Relaxed surfaces of PbCa2O4 (P-62m)

Miller indices refer to the conventional cell with roughly a = 9.8 Å, c = 3.4 Å. A slab's termination, or an adsorbate's site, needn't be the most stable one. Unless it was free, the lattice is the bulk crystal's, which may come from another functional.

A (10-10) slab (12 Ca, 24 O and 6 Pb atoms), relaxed in r2SCAN:
42
Lattice="3.365 0 0 0 9.8582 0 0 0 31.5793" pbc="T T F"
O 1.682 7.646 7.713
O 0 4.615 8.347
Pb 0 6.681 8.669
Ca 1.682 3.291 8.784
Ca 1.682 9.636 9.06
O 0 1.547 9.189
O 0 8.399 10.026
O 1.682 6.046 10.216
O 1.682 3.223 11.216
Ca 0 4.952 11.336
Pb 0 1.632 11.404
O 1.682 0.319 11.489
Ca 1.682 7.91 11.662
O 1.682 5.684 13.022
O 0 8.337 13.327
O 0 1.866 13.505
Ca 1.682 3.446 14.154
Ca 1.682 0.08 14.369
Pb 0 6.528 14.438
O 0 4.626 15.394
O 1.682 7.035 15.664
O 1.682 2.106 15.916
O 0 9.555 16.185
Pb 0 1.599 17.141
Ca 1.682 5.009 17.211
Ca 1.682 8.375 17.425
O 0 6.795 18.074
O 0 3.407 18.252
O 1.682 0.755 18.558
Ca 1.682 2.981 19.917
O 1.682 5.248 20.09
Ca 0 0.023 20.243
Pb 0 6.561 20.175
O 1.682 8.153 20.363
O 1.682 1.117 21.364
O 0 3.47 21.554
O 0 6.476 22.39
Ca 1.682 4.707 22.52
Ca 1.682 8.22 22.795
Pb 0 1.752 22.91
O 0 9.545 23.232
O 1.682 2.717 23.866
